Relaxed crystal structures

Ti3Au2C2 (R-3m), relaxed in r2SCAN:
{"group": "R-3m", "cell": {"a": 3.098, "c": 33.944}, "sites": [["Ti", "3a", 0, 0, 0], ["Ti", "6c", 0, 0, 0.4027], ["C", "6c", 0, 0, 0.2952], ["Au", "6c", 0, 0, 0.1325]]}

HfTi2C2Sb2 (R-3m), relaxed in r2SCAN:
{"group": "R-3m", "cell": {"a": 3.215, "c": 41.077}, "sites": [["Hf", "3a", 0, 0, 0], ["Ti", "6c", 0, 0, 0.3932], ["C", "6c", 0, 0, 0.2993], ["Sb", "6c", 0, 0, 0.1159]]}

HfTi2Sn2C2 (R-3m), relaxed in r2SCAN:
{"group": "R-3m", "cell": {"a": 3.244, "c": 35.973}, "sites": [["Hf", "3a", 0, 0, 0], ["Ti", "6c", 0, 0, 0.4007], ["C", "6c", 0, 0, 0.2945], ["Sn", "6c", 0, 0, 0.1307]]}

HfTi2SnC2Sb (P21/m), relaxed in r2SCAN:
{"group": "P2_1/m", "cell": {"a": 5.541, "b": 3.236, "c": 13.1, "beta": 101.82}, "sites": [["Hf", "2e", 0.7504, 0.25, 0.0001], ["C", "2e", 0.4696, 0.25, 0.1095], ["C", "2e", 0.9696, 0.75, 0.1095], ["Ti", "2e", 0.1754, 0.25, 0.1907], ["Ti", "2e", 0.6747, 0.75, 0.1903], ["Sn", "2e", 0.9262, 0.25, 0.3831], ["Sb", "2e", 0.4245, 0.75, 0.3668]]}

HfTi2SnC2Sb (P2/m), relaxed in r2SCAN:
{"group": "P2/m", "cell": {"a": 5.579, "b": 3.197, "c": 13.121, "beta": 93.46}, "sites": [["Hf", "1a", 0, 0, 0], ["Hf", "1e", 0.5, 0.5, 0], ["C", "2m", 0.6827, 0, 0.1075], ["C", "2n", 0.1812, 0.5, 0.1071], ["Ti", "2m", 0.3603, 0, 0.186], ["Ti", "2n", 0.8599, 0.5, 0.1878], ["Sn", "2m", 0.0571, 0, 0.3773], ["Sb", "2n", 0.5459, 0.5, 0.3598]]}

Hf3Ti6Sn2C6Sb4 (P-31m), relaxed in r2SCAN:
{"group": "P-31m", "cell": {"a": 5.562, "c": 13.401}, "sites": [["Hf", "1a", 0, 0, 0], ["Hf", "2c", "1/3", "2/3", 0], ["C", "6k", 0.6661, 0, 0.1048], ["Ti", "6k", 0.3344, 0, 0.1827], ["Sn", "2e", 0, 0, 0.3712], ["Sb", "4h", "1/3", "2/3", 0.3536]]}

Ti2TaAu2N2 (P63/mmc), relaxed in r2SCAN:
{"group": "P6_3/mmc", "cell": {"a": 3.023, "c": 23.368}, "sites": [["Ta", "2c", "1/3", "2/3", 0.25], ["N", "4f", "2/3", "1/3", 0.192], ["Ti", "4e", 0, 0, 0.1424], ["Au", "4f", "1/3", "2/3", 0.0509]]}

Ti2TaAu2N2 (R-3m), relaxed in r2SCAN:
{"group": "R-3m", "cell": {"a": 3.093, "c": 33.706}, "sites": [["Ta", "3a", 0, 0, 0], ["Ti", "6c", 0, 0, 0.4032], ["N", "6c", 0, 0, 0.2942], ["Au", "6c", 0, 0, 0.1323]]}

Ti9Au2C6Cl4 (P-31m), relaxed in r2SCAN:
{"group": "P-31m", "cell": {"a": 5.494, "c": 11.449}, "sites": [["Ti", "1a", 0, 0, 0], ["Ti", "2c", "1/3", "2/3", 0], ["C", "6k", 0.6655, 0, 0.1115], ["Ti", "6k", 0.3354, 0, 0.2011], ["Au", "2e", 0, 0, 0.3806], ["Cl", "4h", "1/3", "2/3", 0.3495]]}

Ti9C6Sb2Cl4 (C2/m), relaxed in r2SCAN:
{"group": "C2/m", "cell": {"a": 5.584, "b": 9.652, "c": 11.336, "beta": 95.6}, "sites": [["Ti", "2a", 0, 0, 0], ["Ti", "4g", 0, 0.3329, 0], ["C", "4i", 0.6883, 0, 0.1117], ["C", "8j", 0.6889, 0.3343, 0.1119], ["Ti", "4i", 0.3755, 0, 0.2043], ["Ti", "8j", 0.3758, 0.3339, 0.2045], ["Sb", "4i", 0.0822, 0, 0.3904], ["Cl", "8j", 0.0723, 0.3326, 0.3486]]}

Ti6Ta3C6Sb2Cl4 (C2/m), relaxed in r2SCAN:
{"group": "C2/m", "cell": {"a": 5.63, "b": 9.747, "c": 11.398, "beta": 96.2}, "sites": [["Ta", "2a", 0, 0, 0], ["Ta", "4g", 0, 0.3322, 0], ["C", "4i", 0.6911, 0, 0.1134], ["C", "8j", 0.6917, 0.3346, 0.1135], ["Ti", "4i", 0.3773, 0, 0.2045], ["Ti", "8j", 0.3817, 0.3353, 0.2059], ["Sb", "4i", 0.0895, 0, 0.3898], ["Cl", "8j", 0.0787, 0.3327, 0.3481]]}

Ti4Ta2AuC4Cl3 (C2/m), relaxed in r2SCAN:
{"group": "C2/m", "cell": {"a": 11.145, "b": 6.429, "c": 11.281, "beta": 96.29}, "sites": [["Ta", "2a", 0, 0, 0], ["Ta", "2b", 0, 0.5, 0], ["Ta", "4e", 0.25, 0.25, 0], ["C", "4i", 0.8466, 0, 0.1167], ["C", "4i", 0.3463, 0, 0.116], ["C", "8j", 0.0961, 0.25, 0.1165], ["Ti", "4i", 0.1899, 0, 0.2051], ["Ti", "4i", 0.6896, 0, 0.2046], ["Ti", "8j", 0.4394, 0.2497, 0.2061], ["Au", "4i", 0.0402, 0, 0.388], ["Cl", "4i", 0.5403, 0, 0.3572], ["Cl", "8j", 0.2882, 0.2491, 0.357]]}

Hf2Ti4AuC4Cl3 (C2/m), relaxed in PBEsol:
{"group": "C2/m", "cell": {"a": 11.137, "b": 6.426, "c": 11.325, "beta": 96.89}, "sites": [["Hf", "2a", 0, 0, 0], ["Hf", "2b", 0, 0.5, 0], ["Hf", "4e", 0.25, 0.25, 0], ["C", "4i", 0.8487, 0, 0.1239], ["C", "4i", 0.3482, 0, 0.1228], ["C", "8j", 0.0983, 0.2495, 0.1235], ["Ti", "4i", 0.1937, 0, 0.213], ["Ti", "4i", 0.6926, 0, 0.2129], ["Ti", "8j", 0.4424, 0.2489, 0.2141], ["Au", "4i", 0.0457, 0, 0.3934], ["Cl", "4i", 0.5446, 0, 0.3615], ["Cl", "8j", 0.2925, 0.2495, 0.3615]]}

Hf2Ti4HgC4Cl3 (P-3m1), relaxed in PBEsol:
{"group": "P-3m1", "cell": {"a": 6.405, "c": 12.249}, "sites": [["Hf", "1a", 0, 0, 0], ["Hf", "3e", 0.5, 0, 0], ["Ti", "2d", "1/3", "2/3", 0.1959], ["Ti", "6i", 0.1682, 0.8318, 0.8046], ["Hg", "2c", 0, 0, 0.3887], ["C", "2d", "1/3", "2/3", 0.8874], ["C", "6i", 0.1663, 0.8337, 0.1141], ["Cl", "6i", 0.4997, 0.5003, 0.3343]]}

Ti9Hg2C6F4 (P-31m), relaxed in PBEsol:
{"group": "P-31m", "cell": {"a": 5.291, "c": 12.242}, "sites": [["Ti", "1a", 0, 0, 0], ["Ti", "2c", "1/3", "2/3", 0], ["C", "6k", 0.6674, 0, 0.1041], ["Ti", "6k", 0.3406, 0, 0.1898], ["Hg", "2e", 0, 0, 0.3871], ["F", "4h", "1/3", "2/3", 0.2943]]}

Ti2TaAuHgC2 (P2/m), relaxed in PBEsol:
{"group": "P2/m", "cell": {"a": 5.411, "b": 3.127, "c": 11.596, "beta": 99.31}, "sites": [["Ta", "1a", 0, 0, 0], ["Ta", "1e", 0.5, 0.5, 0], ["C", "2m", 0.7067, 0, 0.1149], ["C", "2n", 0.2061, 0.5, 0.1154], ["Ti", "2m", 0.4072, 0, 0.2066], ["Ti", "2n", 0.9027, 0.5, 0.2056], ["Hg", "2m", 0.1444, 0, 0.4014], ["Au", "2n", 0.6329, 0.5, 0.3935]]}

Ti4Ta2PbC4Sb3 (P-3m1), relaxed in PBEsol:
{"group": "P-3m1", "cell": {"a": 6.317, "c": 13.772}, "sites": [["Ta", "1a", 0, 0, 0], ["Ta", "3e", 0.5, 0, 0], ["Ti", "2d", "1/3", "2/3", 0.1703], ["Ti", "6i", 0.1668, 0.8332, 0.8299], ["Pb", "2c", 0, 0, 0.3709], ["C", "2d", "1/3", "2/3", 0.9046], ["C", "6i", 0.1664, 0.8336, 0.0947], ["Sb", "6i", 0.4992, 0.5008, 0.3366]]}

Ti2TaPbC2Sb (P21/m), relaxed in r2SCAN:
{"group": "P2_1/m", "cell": {"a": 5.525, "b": 3.196, "c": 13.771, "beta": 96.78}, "sites": [["Ti", "2e", 0.0321, 0.25, 0.3288], ["Ti", "2e", 0.4664, 0.25, 0.6711], ["Ta", "2e", 0.7501, 0.25, 0.4996], ["Pb", "2e", 0.6457, 0.25, 0.13], ["C", "2e", 0.1113, 0.25, 0.595], ["C", "2e", 0.3882, 0.25, 0.4041], ["Sb", "2e", 0.8478, 0.25, 0.8362]]}

Ti6Ta3Pb4C6Sb2 (C2/m), relaxed in r2SCAN:
{"group": "C2/m", "cell": {"a": 5.537, "b": 9.578, "c": 14.182, "beta": 105.02}, "sites": [["Ta", "2a", 0, 0, 0], ["Ta", "4g", 0, 0.3333, 0], ["C", "4i", 0.7315, 0, 0.0953], ["C", "8j", 0.7292, 0.334, 0.0953], ["Ti", "4i", 0.4463, 0, 0.1703], ["Ti", "8j", 0.4468, 0.3334, 0.1706], ["Sb", "4i", 0.2221, 0, 0.3334], ["Pb", "8j", 0.2433, 0.3336, 0.3666]]}

Ti3Au2C2 (P63mc), relaxed in r2SCAN:
{"group": "P6_3mc", "cell": {"a": 3.092, "c": 22.72}, "sites": [["Au", "2b", "1/3", "2/3", 0.0515], ["Ti", "2b", "2/3", "1/3", 0.1465], ["C", "2a", 0, 0, 0.1932], ["Ti", "2b", "1/3", "2/3", 0.2502], ["C", "2b", "2/3", "1/3", 0.3072], ["Ti", "2a", 0, 0, 0.354], ["Au", "2b", "1/3", "2/3", 0.4485]]}

Ti3Au2C2 (R-3m), relaxed in r2SCAN:
{"group": "R-3m", "cell": {"a": 3.093, "c": 68.062}, "sites": [["C", "3a", 0, 0, 0], ["C", "3b", 0, 0, 0.5], ["C", "6c", 0, 0, 0.2959], ["Ti", "6c", 0, 0, 0.3509], ["Ti", "6c", 0, 0, 0.0528], ["Ti", "6c", 0, 0, 0.1498], ["Au", "6c", 0, 0, 0.4176], ["Au", "6c", 0, 0, 0.2148]]}
